Relaxed point defects in Ga2BeSiN4 (I-4)

Each is one defect in a periodic cell, named by the atoms that it adds and removes. Nearby atoms may have rearranged, and its site needn't be the most stable one. Unless it was free, the lattice is the bulk crystal's, which may come from another functional.

N in place of one Ga atom (Be10Ga19N41Si10, charge -2), loosely relaxed in r2SCAN:
80
Lattice="4.2894 0 8.4705 -8.5788 4.2894 0 -4.2894 -8.5788 0" pbc="T T T"
Si -2.116 -2.153 0.048
Ga -4.227 -0.055 0.028
Ga -8.571 0.008 0.002
Si -6.406 -6.427 0.064
N -11.796 -3.093 0.909
N -9.825 -5.391 1.018
N -3.098 -3.258 1.048
N -7.37 -3.208 1.04
N -9.811 -1.09 1.035
N -5.529 -5.342 1.093
N -5.5 -1.12 1.061
N -1.347 -1.148 1.135
N -7.336 1.05 1.071
N -3.054 1.088 1.083
Be -10.792 -4.321 2.042
Ga -0.022 -2.085 2.025
Ga -4.34 -6.446 2.14
Be -6.449 -4.286 2.138
Be -2.156 -4.301 2.114
Ga -4.279 -2.192 2.125
Ga -8.597 -2.147 2.097
Be -2.122 -0.051 2.117
Be -6.439 -0.017 2.119
Ga -4.303 2.142 2.112
N -9.675 -3.38 3.138
N -7.541 -5.216 3.191
N -3.247 -5.231 3.2
N -5.358 -3.385 3.209
N -1.048 -3.377 3.17
N -3.258 -0.959 3.193
N -7.525 -0.945 3.182
N 1.051 -0.914 3.162
N -5.355 0.911 3.183
N -1.056 0.924 3.242
Ga -2.148 -6.448 4.241
Si -8.605 -4.29 4.221
Ga -2.128 -2.155 4.218
Si -8.578 0.005 4.21
Si -4.299 -0.034 4.219
Ga -6.439 2.163 4.216
Si -4.315 -4.317 4.276
Ga -6.45 -2.176 4.253
Si 0.027 -0.003 4.259
Ga -2.152 2.161 4.303
N -3.372 0.991 5.246
N -3.298 -7.558 5.335
N -5.222 -5.341 5.334
N -0.925 -5.335 5.267
N -7.706 -3.224 5.261
N -3.362 -3.238 5.287
N 0.923 -3.221 5.255
N -5.233 -1.071 5.278
N -0.907 -1.071 5.286
N -5.206 3.222 5.284
Be -8.546 -2.096 6.346
Be 0.021 -2.141 6.35
Ga -6.423 0.041 6.33
Be -4.278 -6.461 6.379
Ga -2.143 -4.298 6.35
Be -4.302 -2.162 6.351
Ga -2.128 0.008 6.358
Be -4.262 2.08 6.367
Ga 2.276 -0.009 6.476
Ga -6.696 -4.278 6.569
N -3.087 2.731 7.263
N -3.168 -5.536 7.438
N -5.392 -3.06 7.414
N -1.09 -3.068 7.414
N 1.123 -1.257 7.425
N -3.199 -1.228 7.419
N -7.486 -1.142 7.367
N -5.383 1.199 7.429
N -0.936 -7.248 7.526
N -0.989 1.127 7.453
N -8.239 -3.676 8.137
Ga -4.312 -4.299 8.443
Si -6.466 -2.099 8.406
Si -2.134 2.07 8.424
Ga -0.011 -4.296 8.468
Si -2.144 -2.15 8.468

N in place of one Ga atom (Be10Ga19N41Si10, charge -4), loosely relaxed in r2SCAN:
80
Lattice="4.2894 0 8.4705 -8.5788 4.2894 0 -4.2894 -8.5788 0" pbc="T T T"
Ga -8.611 -4.304 0.022
Si -10.706 -2.154 0.032
Si -6.434 -2.179 0.008
Si -2.157 -2.158 0.047
Ga -8.55 0.03 0.014
Ga -4.252 -0.033 0.024
N -3.117 -3.302 1.034
N -9.74 -1.052 1.049
N -9.815 -5.381 1.081
N -5.537 -5.429 1.066
N -7.365 -3.216 1.071
N -11.487 -3.139 1.127
N -5.512 -1.124 1.06
N -7.328 1.095 1.066
N -3.157 1.088 1.135
N -1.42 -1.211 1.197
Ga -4.273 -6.56 2.027
Ga -0.012 -2.038 2.024
Be -10.734 -4.256 2.091
Be -6.422 -4.341 2.115
Be -2.139 -4.314 2.113
Ga -4.264 -2.194 2.102
Ga -8.587 -2.14 2.138
Be -6.422 0.006 2.117
Be -2.166 -0.04 2.099
Ga -4.318 2.153 2.142
N -1.022 -3.335 3.147
N -3.234 -5.252 3.204
N -7.522 -5.217 3.212
N -9.596 -3.364 3.235
N -5.334 -3.396 3.182
N -3.281 -0.961 3.222
N -7.482 -0.911 3.17
N 1.065 -0.91 3.196
N -5.363 0.925 3.229
N -1.065 0.893 3.203
Si -4.281 -4.332 4.24
Ga -6.393 -2.152 4.217
Ga -2.141 -2.18 4.221
Si -4.293 -0.013 4.249
Si -8.544 0.064 4.172
Ga -2.128 2.132 4.245
Ga -2.132 -6.462 4.301
Si -8.548 -4.273 4.275
Si -0.001 -0.014 4.251
Ga -6.418 2.197 4.259
N -0.881 -5.24 5.164
N -3.383 -7.568 5.321
N -5.218 -5.353 5.294
N -3.36 -3.264 5.291
N -7.585 -3.214 5.266
N 0.953 -3.21 5.273
N -5.208 -1.063 5.301
N -0.933 -1.09 5.287
N -3.358 1.027 5.278
N -5.18 3.248 5.313
Be -8.437 -1.996 6.211
Be -4.301 -6.462 6.386
Ga -2.146 -4.405 6.378
Ga -6.489 -4.306 6.445
Be -4.282 -2.176 6.366
Be -0.009 -2.177 6.37
Ga -6.398 0.037 6.368
Ga -2.129 -0.007 6.365
Be -4.248 2.187 6.423
Ga 2.243 0.005 6.494
N -1.151 -6.767 6.928
N -5.356 -3.058 7.426
N -1.117 -3.124 7.425
N 1.036 -1.314 7.428
N -7.406 -1.19 7.409
N -3.191 -1.235 7.431
N -5.357 1.239 7.438
N -1.058 1.161 7.45
N -3.118 2.954 7.36
N -3.297 -5.526 7.47
N -1.142 -7.921 8.021
Si -2.109 -6.554 8.439
Si -2.144 2.155 8.45
Ga -0.033 -4.389 8.461

N in place of one Ga atom (Be10Ga19N41Si10, charge +1, atomic moments summing to 0.8 μB), loosely relaxed in r2SCAN:
80
Lattice="4.2894 0 8.4705 -8.5788 4.2894 0 -4.2894 -8.5788 0" pbc="T T T"
Si -6.453 -6.542 0.02
Ga -8.58 -4.296 0.02
Si -6.423 -2.17 0.016
Si -10.748 -2.148 0.032
Ga -0.014 -0.014 0.006
Ga -4.256 -4.358 0.085
N -9.82 -5.369 1.047
N -1.246 -1.096 1.041
N -3.129 1.048 1.05
N -7.364 1.084 1.044
N -11.692 -3.233 1.057
N -7.326 -3.246 1.073
N -3.069 -3.205 1.059
N -9.798 -1.097 1.054
N -5.52 -1.099 1.059
N -5.379 -5.674 1.26
Be -2.207 -0.026 2.032
N -4.582 -6.488 2.118
Be -10.747 -4.275 2.122
Be -2.143 -4.294 2.112
Ga -8.574 -2.152 2.122
Ga -0.012 -2.154 2.105
Ga -4.288 -2.141 2.123
Be -6.444 -0.005 2.118
Ga -4.325 2.146 2.119
Be -6.466 -4.256 2.234
N -0.986 1.144 2.943
N -7.549 -5.199 3.186
N -3.18 -5.118 3.231
N -9.647 -3.366 3.179
N -5.348 -3.359 3.205
N -1.057 -3.364 3.189
N -7.525 -0.923 3.186
N -3.219 -0.901 3.178
N 1.047 -0.914 3.158
N -5.361 0.923 3.189
Ga -6.452 -6.366 4.234
Ga -2.158 -6.416 4.189
Si -8.604 -4.274 4.245
Si -0.007 -4.295 4.234
Ga -2.143 -2.14 4.228
Si -4.292 0.008 4.229
Si 0.049 0.06 4.169
Ga -6.455 2.142 4.233
Si -4.286 -4.27 4.257
Ga -6.442 -2.129 4.251
N -0.931 -0.973 5.2
N -3.372 -7.487 5.259
N -0.927 -5.357 5.281
N -5.207 -5.342 5.296
N -7.661 -3.232 5.29
N -3.353 -3.224 5.313
N 0.909 -3.233 5.286
N -5.205 -1.051 5.294
N -3.345 1.071 5.253
N -5.23 3.231 5.278
Ga -2.146 0.009 6.342
Ga 2.122 -0.004 6.33
Be -4.296 2.149 6.347
Be -4.289 -6.437 6.36
Be -0.015 -6.443 6.353
Ga -6.444 -4.282 6.371
Ga -2.127 -4.308 6.368
Be 0.019 -2.162 6.354
Be -4.284 -2.141 6.371
Ga -6.45 -0.008 6.36
N -1.101 -7.383 7.418
N -7.509 -1.24 7.438
N -3.178 -1.238 7.425
N 1.072 -1.227 7.407
N -5.38 1.214 7.414
N -1.092 1.229 7.414
N -3.214 3.062 7.417
N -3.153 -5.516 7.491
N -5.389 -3.071 7.453
N -1.067 -3.122 7.473
Si 2.131 -2.158 8.455
Ga -4.288 -0.014 8.467
Ga -0.043 -0.025 8.452
Si -2.156 2.145 8.467

N in place of one Ga atom (Be10Ga19N41Si10, charge -1, atomic moments summing to 0.7 μB), loosely relaxed in r2SCAN:
80
Lattice="4.2894 0 8.4705 -8.5788 4.2894 0 -4.2894 -8.5788 0" pbc="T T T"
Si -6.435 -2.152 0.001
Ga -8.573 0.002 0.003
Ga -4.25 -0.04 0.022
Si -6.436 -6.416 0.092
Si -2.111 -2.139 0.052
N -3.306 -7.39 0.841
N -9.822 -5.388 1.031
N -7.369 -3.212 1.045
N -3.088 -3.25 1.049
N -9.827 -1.111 1.036
N -5.53 -5.34 1.091
N -5.503 -1.117 1.061
N -1.314 -1.123 1.118
N -7.347 1.052 1.069
N -3.065 1.084 1.09
Ga -0.027 -2.093 2.035
Be -10.751 -4.378 2.093
Be -6.446 -4.283 2.14
Be -2.157 -4.301 2.114
Ga -8.593 -2.153 2.101
Ga -4.277 -2.181 2.126
Be -2.117 -0.059 2.114
Be -6.441 -0.017 2.117
Ga -4.308 2.136 2.126
Ga -4.356 -6.435 2.151
N -9.675 -3.383 3.143
N -7.533 -5.219 3.191
N -3.243 -5.236 3.193
N -5.352 -3.387 3.205
N -1.054 -3.383 3.171
N -3.251 -0.954 3.199
N -7.528 -0.945 3.182
N 1.052 -0.918 3.171
N -5.356 0.906 3.19
N -1.052 0.916 3.238
Ga -2.15 -6.449 4.243
Si -8.598 -4.297 4.221
Ga -6.439 -2.167 4.242
Ga -2.13 -2.158 4.22
Si -8.583 -0.001 4.212
Si -4.294 -0.03 4.23
Ga -6.44 2.149 4.221
Si -4.307 -4.317 4.266
Si 0.027 -0.005 4.265
Ga -2.155 2.142 4.286
N -3.297 -7.557 5.342
N -5.216 -5.356 5.32
N -0.92 -5.352 5.278
N -7.689 -3.232 5.264
N -3.361 -3.248 5.288
N 0.917 -3.226 5.26
N -5.227 -1.072 5.284
N -0.908 -1.073 5.288
N -3.371 1.005 5.266
N -5.204 3.219 5.284
Be -4.297 -2.165 6.347
Be -8.521 -2.095 6.314
Ga -6.416 0.046 6.327
Be -4.275 -6.473 6.381
Ga -2.14 -4.3 6.354
Be 0.016 -2.144 6.351
Ga -2.131 -0.005 6.36
Be -4.259 2.102 6.386
Ga -6.576 -4.332 6.453
Ga 2.253 -0.039 6.451
N -3.131 2.831 7.319
N -3.169 -5.543 7.44
N -5.398 -3.079 7.406
N -1.09 -3.07 7.416
N -7.483 -1.151 7.362
N -3.204 -1.236 7.421
N 1.115 -1.248 7.433
N -5.379 1.206 7.434
N -1.022 1.152 7.448
N -0.946 -7.295 7.578
N -8.244 -3.536 8.069
Si -6.444 -2.096 8.389
Si -2.153 2.092 8.437
Ga -4.307 -4.3 8.456
Ga -0.005 -4.285 8.469

N in place of one Ga atom (Be10Ga19N41Si10, charge -3, atomic moments summing to 0.7 μB), loosely relaxed in r2SCAN:
80
Lattice="4.2894 0 8.4705 -8.5788 4.2894 0 -4.2894 -8.5788 0" pbc="T T T"
Ga -4.315 -4.402 0.012
Ga -8.598 -4.301 0.013
Si -6.427 -2.182 0.012
Si -10.705 -2.147 0.024
Ga -8.549 0.022 0.013
Ga -4.257 -0.023 0.042
Si -6.449 -6.48 0.055
Si -2.15 -2.169 0.058
N -9.808 -5.377 1.066
N -5.548 -5.413 1.145
N -3.104 -3.296 1.051
N -7.356 -3.224 1.072
N -11.543 -3.133 1.093
N -9.74 -1.061 1.054
N -5.508 -1.126 1.064
N -7.327 1.094 1.061
N -1.39 -1.161 1.15
N -3.152 1.101 1.162
Ga -0.021 -2.041 2.011
Ga -4.26 -6.53 2.074
Be -10.753 -4.252 2.059
Be -2.133 -4.31 2.116
Ga -4.263 -2.194 2.111
Ga -8.576 -2.146 2.127
Be -6.425 -0.006 2.112
Be -2.157 -0.038 2.114
Be -6.425 -4.326 2.158
Ga -4.33 2.162 2.16
N -7.524 -5.217 3.224
N -3.226 -5.239 3.209
N -9.606 -3.37 3.21
N -5.332 -3.386 3.203
N -1.024 -3.343 3.154
N -3.262 -0.959 3.216
N -7.491 -0.922 3.177
N 1.06 -0.913 3.177
N -5.36 0.902 3.213
N -1.058 0.9 3.217
Ga -2.129 -6.455 4.244
Ga -2.132 -2.172 4.221
Ga -6.396 -2.149 4.226
Si -8.556 0.04 4.181
Si -4.283 -0.018 4.244
Si 0.004 -0.018 4.239
Ga -6.438 2.154 4.203
Si -8.564 -4.283 4.261
Si -4.279 -4.323 4.251
Ga -2.129 2.136 4.256
N -0.895 -5.287 5.194
N -3.338 -7.57 5.308
N -5.202 -5.357 5.303
N -3.351 -3.257 5.294
N -7.608 -3.225 5.267
N 0.942 -3.223 5.27
N -5.2 -1.064 5.297
N -0.917 -1.087 5.293
N -3.355 1.024 5.28
N -5.197 3.207 5.268
Be -8.383 -1.992 6.195
Be -4.287 -6.466 6.391
Ga -2.148 -4.375 6.369
Ga -6.485 -4.31 6.443
Be -4.278 -2.17 6.367
Be -0.028 -2.208 6.379
Ga 2.089 -0.2 6.369
Ga -2.125 -0.009 6.367
Ga -6.372 0.06 6.356
Be -4.241 2.174 6.414
N -0.878 -6.664 7.26
N -5.352 -3.062 7.424
N -1.114 -3.141 7.435
N -3.182 -1.239 7.433
N -7.363 -1.148 7.401
N -5.349 1.248 7.441
N -1.048 1.168 7.447
N -3.133 2.965 7.359
N -3.253 -5.536 7.458
N 1.007 -1.347 7.451
N -1.418 -7.824 7.725
Si -2.149 2.159 8.443

N in place of one Si atom (Be10Ga20N41Si9, charge +1), loosely relaxed in r2SCAN:
80
Lattice="4.2894 0 8.4705 -8.5788 4.2894 0 -4.2894 -8.5788 0" pbc="T T T"
Si -6.446 -6.452 0
Ga -8.591 -4.294 0.001
Ga -8.576 0.015 0
Ga -4.294 0.002 0.026
Si -6.454 2.161 0.022
N -11.658 -3.205 1.036
N -7.35 -3.21 1.033
N -3.083 -3.203 1.048
N -9.801 -1.087 1.039
N -1.24 -1.084 1.046
N -9.829 -5.366 1.087
N -5.509 -5.411 1.062
N -5.528 -1.078 1.056
N -7.383 1.125 1.089
N -3.055 1.082 1.089
Ga -4.267 -6.463 2.138
Be -6.428 -4.302 2.121
Be -2.152 -4.292 2.109
Be -10.741 -4.227 2.126
Ga -8.573 -2.149 2.103
Ga -4.309 -2.146 2.116
Ga -0.05 -2.113 2.148
Be -2.148 -0.062 2.132
Be -6.456 0.011 2.134
Ga -4.298 2.148 2.137
N -7.497 -5.236 3.198
N -3.238 -5.214 3.184
N -9.63 -3.382 3.176
N -5.35 -3.369 3.188
N -1.074 -3.366 3.191
N -7.539 -0.925 3.187
N -3.256 -0.906 3.183
N -5.385 0.951 3.203
N 0.903 -0.804 3.319
N -0.924 0.807 3.318
Ga -2.176 -6.472 4.194
Si -8.571 -4.303 4.234
Si -4.282 -4.276 4.233
Si -0.027 -4.307 4.234
Ga -6.442 -2.144 4.234
Ga -2.135 -2.109 4.204
Si -4.313 0.015 4.24
N -0.009 0.004 4.229
Ga -2.114 2.125 4.273
Ga -6.483 2.165 4.274
N -3.492 -7.658 5.153
N -0.824 -0.919 5.16
N -0.964 -5.38 5.271
N -5.202 -5.336 5.292
N -7.663 -3.237 5.281
N -3.35 -3.204 5.274
N 0.894 -3.246 5.289
N -5.223 -1.053 5.283
N -3.372 1.065 5.282
N -5.223 3.229 5.279
Be -0.022 -6.449 6.338
Ga -2.159 -4.295 6.343
Be -4.284 -2.131 6.344
Be 0.048 -2.144 6.346
Ga -2.119 0.043 6.332
Ga 2.1 -0.036 6.32
Be -4.358 -6.441 6.351
Ga -6.439 -4.28 6.354
Ga -6.446 -0.01 6.355
Be -4.297 2.144 6.356
N -1.135 -7.374 7.385
N -3.217 -5.54 7.406
N -5.375 -3.063 7.417
N -1.093 -3.053 7.391
N -7.511 -1.233 7.413
N -3.177 -1.196 7.396
N 1.071 -1.223 7.427
N -5.389 1.224 7.417
N -1.095 1.235 7.448
N -3.209 3.07 7.421
Ga 4.266 0 8.447
Ga -0.009 -4.297 8.467
Si 2.133 -2.152 8.469
Si -6.438 -2.141 8.46
Si -2.143 -2.136 8.459

N in place of one Si atom (Be10Ga20N41Si9, charge -1), loosely relaxed in r2SCAN:
80
Lattice="4.2894 0 8.4705 -8.5788 4.2894 0 -4.2894 -8.5788 0" pbc="T T T"
Si -6.424 -6.432 0.025
Ga -8.587 -4.269 0.048
Ga -4.296 -4.302 0.01
Si -6.439 -2.145 0.008
Si -6.44 2.141 0.003
Ga -8.578 4.286 0
N -11.624 -3.197 1.029
N -3.07 -3.209 1.041
N -9.8 -1.085 1.043
N -1.248 -1.109 1.002
N -7.372 1.087 1.049
N -9.824 -5.378 1.079
N -5.495 -5.393 1.095
N -7.357 -3.186 1.086
N -5.516 -1.078 1.051
N -3.066 1.079 1.065
Ga -4.242 -6.457 2.12
Be -6.425 -4.301 2.14
Be -2.151 -4.299 2.114
Be -10.738 -4.25 2.098
Ga -4.3 -2.153 2.108
Ga -0.065 -2.169 2.074
Ga -8.589 -2.133 2.136
Be -2.154 -0.064 2.071
Be -6.443 0.009 2.122
Ga -4.29 2.14 2.133
N 0.897 -0.848 3.094
N -0.968 0.754 3.104
N -7.491 -5.25 3.207
N -3.227 -5.22 3.183
N -9.636 -3.38 3.187
N -5.345 -3.372 3.191
N -1.074 -3.378 3.174
N -7.524 -0.912 3.189
N -3.257 -0.922 3.17
N -5.384 0.957 3.202
N -0.013 -0.026 3.92
Si -8.571 -4.304 4.236
Si -4.291 -4.313 4.236
Si -0.001 -4.269 4.235
Ga -2.171 -2.155 4.242
Ga -6.436 -2.146 4.232
Si -4.304 0.011 4.227
Ga -2.058 2.051 4.237
Ga -6.515 2.239 4.229
Ga -2.139 -6.435 4.288
N -5.219 -5.36 5.282
N -0.882 -5.309 5.299
N -3.392 -3.264 5.29
N -7.656 -3.235 5.284
N 0.924 -3.205 5.268
N -1.022 -1.196 5.342
N -5.214 -1.058 5.279
N -3.355 1.048 5.272
N -5.23 3.242 5.281
N -3.197 -7.268 5.512
Ga -6.431 -4.302 6.343
Be -4.28 -2.155 6.349
Be -0.019 -2.134 6.329
Ga -6.441 0.014 6.326
Ga -2.095 -0.016 6.321
Ga 2.116 0.05 6.344
Be -4.292 2.143 6.333
Be -4.241 -6.404 6.397
Be -0.001 -6.425 6.361
Ga -2.151 -4.303 6.365
N -5.376 -3.072 7.419
N -7.48 -1.209 7.416
N -3.204 -1.225 7.426
N 1.076 -1.226 7.407
N -5.379 1.217 7.401
N -1.093 1.232 7.437
N -3.205 3.064 7.42
N -1.053 -7.34 7.469
N -3.2 -5.46 7.514
N -1.095 -3.086 7.451
Si 2.123 -2.156 8.434
Si -6.425 -2.136 8.454
Ga -4.288 -0.005 8.452
Ga 0 0.002 8.454

N in place of one Si atom (Be10Ga20N41Si9, charge -3), loosely relaxed in r2SCAN:
80
Lattice="4.2894 0 8.4705 -8.5788 4.2894 0 -4.2894 -8.5788 0" pbc="T T T"
Si -6.409 -6.442 0.025
Ga -8.562 -4.267 0.02
Ga -4.316 -4.319 0.016
Si -10.729 -2.147 0.005
Ga 0.009 -0.018 0.047
N -9.753 -5.39 1.001
N -3.087 -3.216 1.036
N -9.799 -1.086 1.038
N -5.509 -1.087 1.015
N -1.253 -1.119 1.036
N -7.361 1.064 1.012
N -3.078 1.068 1.032
N -5.487 -5.421 1.117
N -11.612 -3.212 1.053
N -7.335 -3.18 1.059
Be -10.7 -4.341 2.11
Be -6.431 -4.321 2.14
Be -2.154 -4.314 2.108
Ga -4.328 -2.17 2.092
Ga -8.569 -2.13 2.118
Be -2.207 -0.059 2.107
Be -6.43 0.013 2.093
Ga -4.286 2.133 2.121
Ga -4.293 -6.602 2.233
Ga 0.031 -2.092 2.154
N -7.398 3.322 3.017
N -1.064 -3.39 3.15
N -7.532 -5.213 3.198
N -3.246 -5.241 3.178
N -9.599 -3.353 3.168
N -5.358 -3.385 3.187
N -3.3 -0.969 3.169
N -7.503 -0.91 3.171
N -1.253 0.81 3.185
N -5.348 0.904 3.167
Si -8.586 -4.289 4.234
Si -4.304 -4.333 4.232
Ga -6.447 -2.157 4.23
Ga -2.186 -2.182 4.195
Si -8.558 0.033 4.216
Si -4.327 -0.012 4.224
Ga -6.478 2.244 4.166
Ga -2.128 -6.46 4.259
Ga -2.16 2.074 4.29
N -0.743 0.337 4.568
N -1.052 -1.106 5.204
N -5.24 -5.346 5.291
N -0.846 -5.304 5.276
N -3.388 -3.278 5.277
N -7.657 -3.232 5.291
N 0.946 -3.197 5.251
N -5.237 -1.08 5.282
N -3.474 1.052 5.298
N -5.207 3.244 5.29
N -3.089 -7.21 5.56
Ga -2.132 -4.329 6.334
Be -4.287 -2.157 6.343
Be 0.007 -2.086 6.254
Ga -6.452 0.017 6.327
Ga -2.12 0.045 6.262
Ga 2.148 0.056 6.327
Be -4.33 2.146 6.343
Be -4.223 -6.421 6.364
Be 0.002 -6.431 6.364
Ga -6.441 -4.298 6.361
N -5.381 -3.064 7.422
N -1.084 -3.064 7.398
N -7.482 -1.211 7.425
N -3.217 -1.229 7.405
N 1.086 -1.223 7.39
N -5.4 1.216 7.414
N -1.089 1.223 7.413
N -3.208 3.056 7.428
N -1.019 -7.352 7.495
N -3.162 -5.442 7.514
Si -2.147 -2.138 8.436
Ga -4.284 0.002 8.448
Ga 0.002 0.007 8.424
Si 2.123 -2.15 8.451
Si -2.134 2.129 8.465

N in place of one Si atom (Be10Ga20N41Si9, charge -5), loosely relaxed in r2SCAN:
80
Lattice="4.2894 0 8.4705 -8.5788 4.2894 0 -4.2894 -8.5788 0" pbc="T T T"
Ga -4.31 -4.304 0.036
Si -2.131 -2.171 0.047
Si -6.42 -2.134 0.015
Ga -0.009 0.004 0.043
N -9.712 -5.341 0.923
N -5.537 -5.37 1.026
N -11.647 -3.177 1.024
N -7.389 -3.169 1.042
N -9.806 -1.096 1.022
N -1.232 -1.097 1.043
N -7.335 1.022 0.965
N -3.119 1.114 0.965
N -3.059 -3.237 1.075
N -5.505 -1.081 1.068
Be -10.691 -4.329 2.024
Be -6.472 -4.3 2.081
Be -2.156 -4.295 2.125
Ga -8.606 -2.127 2.136
Be -6.428 0.029 2.127
Be -2.148 0.009 2.138
Ga -8.563 2.138 2.08
Ga -4.331 2.141 2.098
Ga -4.351 -6.522 2.162
Ga -4.263 -2.152 2.155
N -7.281 3.185 2.758
N -1.233 0.974 3.04
N -5.414 -3.393 3.121
N -1.039 -3.406 3.054
N -7.576 -5.188 3.159
N -3.282 -5.231 3.194
N -9.666 -3.357 3.185
N -3.213 -0.971 3.232
N -7.54 -0.903 3.193
N -5.341 0.911 3.184
Si -8.602 -4.285 4.224
Si -4.399 -4.326 4.225
Ga -6.444 -2.142 4.212
Si -4.295 -0.006 4.211
Ga -2.171 2.059 4.163
Ga -6.62 2.372 4.241
Ga -2.241 -6.501 4.281
Si -0.08 -4.247 4.251
Ga -1.944 -2.19 4.433
N 0.529 -0.261 5.011
N -5.308 -5.424 5.255
N -0.924 -5.424 5.251
N -3.682 -3.264 5.289
N -7.66 -3.23 5.272
N 0.907 -3.211 5.28
N -5.256 -1.036 5.272
N -3.411 1.051 5.297
N -5.189 3.245 5.299
N -3.346 -7.46 5.531
N -0.624 -0.861 5.547
Ga -2.066 -4.041 6.133
Be -0.027 -6.444 6.334
Ga -6.441 -4.303 6.325
Be -4.365 -2.162 6.307
Ga -6.453 0.042 6.312
Ga -2.102 0.019 6.298
Be -4.298 2.141 6.335
Be -4.309 -6.404 6.375
Be -0.002 -2.146 6.423
Ga 2.143 -0.061 6.41
N -3.132 -5.421 7.332
N -1.053 -7.351 7.446
N -5.424 -3.049 7.409
N -3.185 -1.255 7.377
N -7.498 -1.194 7.405
N -5.383 1.208 7.427
N -1.107 1.261 7.416
N -3.22 3.078 7.43
N -1.052 -3.054 7.524
N 1.115 -1.264 7.523
Si -2.163 -6.401 8.416
Ga -4.234 -4.26 8.371
Ga -4.268 -0.03 8.432
Ga -0.023 0.004 8.437
Si -6.46 -2.134 8.455
Si -2.14 2.155 8.466

N in place of one Si atom (Be10Ga20N41Si9, charge -2, atomic moments summing to 0.8 μB), loosely relaxed in r2SCAN:
80
Lattice="4.2894 0 8.4705 -8.5788 4.2894 0 -4.2894 -8.5788 0" pbc="T T T"
Si -6.428 -6.425 0.017
Ga -8.583 -4.259 0.049
Ga -4.295 -4.306 0.019
Si -6.446 -2.15 0.019
Ga 0.004 -0.002 0.016
Si -6.441 2.137 0.005
N -11.61 -3.185 1.015
N -1.248 -1.119 1
N -7.372 1.077 1.046
N -3.077 1.081 1.047
N -9.81 -5.378 1.061
N -5.505 -5.377 1.083
N -7.368 -3.181 1.105
N -3.066 -3.218 1.053
N -9.807 -1.082 1.051
N -5.514 -1.084 1.058
Ga -4.24 -6.431 2.089
Be -10.722 -4.262 2.071
Be -6.43 -4.301 2.142
Be -2.152 -4.299 2.134
Ga -4.29 -2.152 2.118
Ga -0.065 -2.178 2.076
Ga -8.602 -2.13 2.149
Be -2.154 -0.051 2.058
Be -6.442 0.008 2.123
Ga -4.29 2.139 2.127
N 0.956 -0.848 2.971
N -0.979 0.804 2.988
N -7.494 -5.253 3.208
N -3.226 -5.226 3.19
N -9.64 -3.381 3.193
N -5.344 -3.375 3.192
N -1.078 -3.375 3.181
N -7.526 -0.91 3.194
N -3.25 -0.918 3.172
N -5.384 0.957 3.201
N 0.079 0.066 3.743
Si -8.576 -4.309 4.237
Si -4.291 -4.318 4.241
Si -0.005 -4.264 4.243
Ga -6.436 -2.147 4.233
Si -4.299 0.013 4.226
Ga -2.034 2.022 4.214
Ga -6.543 2.263 4.206
Ga -2.175 -6.47 4.317
Ga -2.137 -2.121 4.284
N -5.223 -5.369 5.279
N -0.884 -5.309 5.3
N -3.4 -3.268 5.29
N -7.658 -3.238 5.285
N 0.924 -3.201 5.268
N -5.213 -1.057 5.278
N -3.349 1.046 5.272
N -5.238 3.239 5.28
N -1.048 -1.247 5.453
N -3.195 -7.265 5.583
Ga -6.432 -4.311 6.341
Ga -6.44 0.023 6.318
Ga -2.091 -0.039 6.33
Be -4.291 2.139 6.328
Be -4.242 -6.403 6.418
Be -0.006 -6.426 6.363
Ga -2.152 -4.295 6.366
Be -4.276 -2.159 6.351
Be -0.054 -2.147 6.364
Ga 2.105 0.039 6.36
N -5.379 -3.071 7.413
N -7.475 -1.202 7.412
N 1.076 -1.243 7.427
N -5.378 1.212 7.404
N -1.103 1.232 7.444
N -3.208 3.063 7.425
N -1.041 -7.341 7.484
N -3.203 -5.439 7.523
N -1.101 -3.11 7.49
N -3.23 -1.238 7.455
Si 2.124 -2.164 8.442
Si -6.421 -2.13 8.447
Ga -0.007 -0.002 8.443
Ga -4.291 -0.01 8.459

Be in place of one N atom (Be11Ga20N39Si10, charge +1), loosely relaxed in r2SCAN:
80
Lattice="4.2894 0 8.4705 -8.5788 4.2894 0 -4.2894 -8.5788 0" pbc="T T T"
Si -2.197 -2.17 0.006
Ga -4.311 0.009 0.001
Si -6.446 2.148 0.031
Ga -0.288 0.148 0.219
Be -11.035 -4.135 0.421
N -5.544 -5.378 1.046
N -3.104 -3.237 1.042
N -9.764 -1.066 1.02
N -3.114 1.122 1.046
N -9.866 -5.249 1.079
N -7.348 -3.177 1.057
N -5.517 -1.069 1.054
N -1.347 -1.147 1.11
N -7.359 1.115 1.059
Ga -4.349 -6.598 2.024
Be -6.427 -4.277 2.117
Be -2.157 -4.325 2.077
Ga -8.586 -2.133 2.114
Ga -4.298 -2.146 2.111
Ga -0.029 -2.143 2.122
Be -6.441 0.003 2.125
Be -2.211 -0.019 2.164
Ga -4.274 2.17 2.151
Be -10.561 -4.49 2.492
N -3.265 -5.308 3.098
N -7.528 -5.186 3.198
N -9.628 -3.361 3.237
N -5.351 -3.369 3.172
N -1.06 -3.384 3.173
N -7.521 -0.918 3.186
N -3.267 -0.909 3.198
N 1.046 -0.94 3.245
N -1.119 0.885 3.236
N -5.356 0.962 3.187
Ga -6.436 -6.42 4.241
Ga -2.176 -6.425 4.248
Si -4.283 -4.32 4.172
Si -0.009 -4.298 4.233
Ga -6.418 -2.132 4.223
Ga -2.137 -2.14 4.199
Si -4.296 0.032 4.241
Si -8.553 -4.273 4.282
Si -0.033 0.004 4.272
Ga -6.445 2.114 4.304
N -3.33 -3.259 5.194
N -3.394 -7.514 5.298
N -0.931 -5.356 5.28
N -5.211 -5.346 5.264
N -7.642 -3.209 5.296
N 0.904 -3.244 5.303
N -0.941 -1.064 5.3
N -5.208 -1.026 5.266
N -3.383 1.107 5.313
N -5.216 3.254 5.314
Be -4.194 -2.112 6.242
Be -4.305 -6.406 6.346
Ga -2.144 -4.275 6.325
Ga -6.371 -4.218 6.31
Ga -2.142 0.027 6.345
Be 0.005 -6.43 6.363
Be -0.023 -2.156 6.364
Ga -6.432 -0.005 6.36
Ga 2.112 0.009 6.364
Be -4.358 2.168 6.354
N -5.192 -3.002 7.234
N -1.154 -7.319 7.407
N -3.232 -5.483 7.403
N -1.095 -3.079 7.424
N -7.469 -1.237 7.414
N -3.166 -1.194 7.402
N 1.06 -1.22 7.425
N -5.376 1.254 7.426
N -1.113 1.279 7.436
N -3.134 3.328 7.632
Ga -4.222 -4.199 8.41
Si -6.281 -2.159 8.357
Si -2.196 -6.392 8.459
Ga -0.009 -4.329 8.469
Si -2.132 -2.128 8.464
Ga -4.269 0.015 8.452
